Relaxed surfaces of LuHf3Pt4Sn4 (P-43m)

Miller indices refer to the conventional cell with roughly a = 6.4 Å. A slab's termination, or an adsorbate's site, needn't be the most stable one. Unless it was free, the lattice is the bulk crystal's, which may come from another functional.

A (111) slab (9 Hf, 3 Lu, 12 Pt and 12 Sn atoms), relaxed in r2SCAN with the first 12 atoms held:
36
Lattice="9.0368 0 0 4.5184 7.8261 0 0 0 24.4631" pbc="T T F"
Sn 2.259 1.304 11.309
Sn 6.778 1.304 11.309
Sn 4.518 5.217 11.309
Sn 9.037 5.217 11.309
Pt 9.037 2.666 12.211
Pt 6.827 6.493 12.211
Pt 11.247 6.493 12.211
Pt 4.518 2.609 12.292
Lu 0 0 13.154
Hf 4.518 0 13.154
Hf 2.259 3.913 13.154
Hf 6.778 3.913 13.154
Sn 0 0 7.739
Sn 6.795 3.923 7.82
Sn 11.279 3.923 7.82
Sn 9.037 7.806 7.82
Pt 2.208 1.275 8.563
Pt 6.829 1.275 8.563
Pt 9.037 5.217 8.603
Pt 4.518 5.277 8.563
Lu 4.518 2.609 9.443
Hf 9.037 2.603 9.446
Hf 6.773 6.524 9.446
Hf 11.301 6.524 9.446
Sn 4.518 2.609 14.996
Sn 9.037 2.632 14.99
Sn 6.798 6.51 14.99
Sn 11.276 6.51 14.99
Pt 4.518 0.047 15.919
Pt 2.3 3.89 15.919
Pt 6.737 3.89 15.919
Pt 0 0 16.05
Hf 2.248 1.298 16.645
Hf 6.789 1.298 16.645
Hf 4.518 5.231 16.645
Lu 9.037 5.217 16.894

A (100) slab (12 Hf, 4 Lu, 16 Pt and 16 Sn atoms), relaxed in r2SCAN with the first 20 atoms held:
48
Lattice="6.39 0 0 0 12.78 0 0 0 28.02" pbc="T T F"
Lu 0 0 12.378
Sn 3.195 0 12.378
Sn 0 3.195 12.378
Hf 3.195 3.195 12.378
Lu 0 6.39 12.378
Sn 3.195 6.39 12.378
Sn 0 9.585 12.378
Hf 3.195 9.585 12.378
Pt 4.758 1.632 14.01
Pt 1.632 4.758 14.01
Pt 4.758 8.022 14.01
Pt 1.632 11.148 14.01
Sn 0 0 15.573
Hf 3.195 0 15.573
Hf 0 3.195 15.573
Sn 3.195 3.195 15.573
Sn 0 6.39 15.573
Hf 3.195 6.39 15.573
Hf 0 9.585 15.573
Sn 3.195 9.585 15.573
Pt 4.814 1.577 7.925
Pt 4.814 7.967 7.925
Sn 3.056 3.334 8.979
Sn 0.151 6.239 9.039
Sn 3.056 9.724 8.979
Sn 0.151 12.629 9.039
Hf 3.237 0.043 9.303
Hf 6.348 3.154 9.303
Hf 3.237 6.433 9.303
Hf 6.348 9.544 9.303
Pt 1.655 1.649 10.752
Pt 4.741 4.735 10.752
Pt 1.655 8.039 10.752
Pt 4.741 11.125 10.752
Pt 1.618 1.627 17.129
Pt 4.763 4.772 17.129
Pt 1.618 8.017 17.129
Pt 4.763 11.162 17.129
Hf 3.205 3.185 18.651
Hf 3.205 9.575 18.651
Lu 0.022 6.368 18.76
Lu 0.022 12.758 18.76
Sn 3.293 0.098 18.853
Sn 6.292 3.097 18.853
Sn 3.293 6.488 18.853
Sn 6.292 9.487 18.853
Pt 1.708 4.682 20.06
Pt 1.708 11.072 20.06

A (110) slab (9 Hf, 3 Lu, 12 Pt and 12 Sn atoms), relaxed in r2SCAN with the first 12 atoms held:
36
Lattice="6.39 0 0 0 9.0368 0 0 0 26.5853" pbc="T T F"
Hf 0 0 12.138
Sn 3.195 0 12.138
Pt 4.758 2.21 12.138
Lu 0 4.518 12.138
Sn 3.195 4.518 12.138
Pt 4.758 6.827 12.138
Pt 1.632 0 14.348
Sn 0 2.259 14.398
Hf 3.195 2.259 14.398
Pt 1.632 4.518 14.447
Sn 0 6.778 14.398
Hf 3.195 6.778 14.398
Sn 3.027 4.518 7.309
Lu 0.012 0 7.623
Sn 3.281 0 7.63
Pt 4.75 2.339 7.78
Hf 6.342 4.518 7.751
Pt 4.75 6.698 7.78
Pt 1.613 4.518 9.812
Pt 1.611 0 9.908
Sn 0.026 2.242 9.919
Hf 3.195 2.282 9.872
Sn 0.026 6.795 9.919
Hf 3.195 6.755 9.872
Sn 3.242 0 16.61
Sn 3.213 4.518 16.625
Lu 0.03 0 16.714
Pt 4.736 2.308 16.651
Hf 0.004 4.518 16.665
Pt 4.736 6.729 16.651
Pt 1.677 0 18.837
Hf 3.154 2.266 18.778
Pt 1.591 4.518 18.759
Hf 3.154 6.771 18.778
Sn 6.233 2.302 19.162
Sn 6.233 6.735 19.162

A (221) slab (15 Hf, 5 Lu, 20 Pt and 20 Sn atoms), relaxed in r2SCAN with the first 20 atoms held:
60
Lattice="9.0368 0 0 4.5184 13.5552 0 0 0 25.89" pbc="T T F"
Pt 2.21 2.979 11.336
Pt 6.827 2.979 11.336
Lu 4.518 4.518 11.88
Hf 9.037 4.518 11.88
Sn 6.778 11.296 11.88
Sn 11.296 11.296 11.88
Pt 4.518 12.851 12.378
Pt 9.037 12.819 12.471
Hf 2.259 0.753 12.945
Hf 6.778 0.753 12.945
Sn 4.518 7.531 12.945
Sn 9.037 7.531 12.945
Pt 6.827 9.004 13.466
Pt 11.247 9.004 13.466
Sn 2.259 3.765 14.01
Sn 6.778 3.765 14.01
Lu 4.518 10.543 14.01
Hf 9.037 10.543 14.01
Pt 9.037 5.321 14.508
Pt 4.518 5.288 14.601
Sn 6.763 12.96 7.769
Sn 11.311 12.96 7.769
Pt 9.037 0.81 8.323
Pt 4.518 0.865 8.297
Hf 2.254 2.314 8.815
Hf 6.783 2.314 8.815
Sn 4.518 9.117 8.839
Sn 9.037 9.115 8.927
Pt 6.728 10.548 9.258
Pt 11.345 10.548 9.258
Sn 2.245 5.276 9.63
Sn 6.792 5.276 9.63
Hf 4.518 12.087 9.718
Lu 9.037 12.097 9.713
Pt 4.518 6.828 10.25
Pt 9.037 6.769 10.332
Hf 6.772 8.232 10.778
Hf 11.302 8.232 10.778
Sn 4.518 1.534 10.895
Sn 9.037 1.522 10.877
Hf 2.278 6.771 15.04
Hf 6.759 6.771 15.04
Sn 4.518 0.037 15.075
Sn 9.037 0.045 15.05
Pt 2.311 1.509 15.604
Pt 6.725 1.509 15.604
Hf 4.518 3.056 16.104
Sn 6.806 9.848 16.081
Sn 11.267 9.848 16.081
Lu 9.037 3.025 16.223
Pt 9.037 11.375 16.66
Pt 4.518 11.355 16.78
Hf 6.763 12.789 17.029
Hf 11.311 12.789 17.029
Sn 9.037 6.186 17.17
Sn 4.518 5.811 17.434
Pt 6.724 7.561 17.538
Pt 11.35 7.561 17.538
Hf 4.518 8.97 17.941
Lu 9.037 9.102 18.242
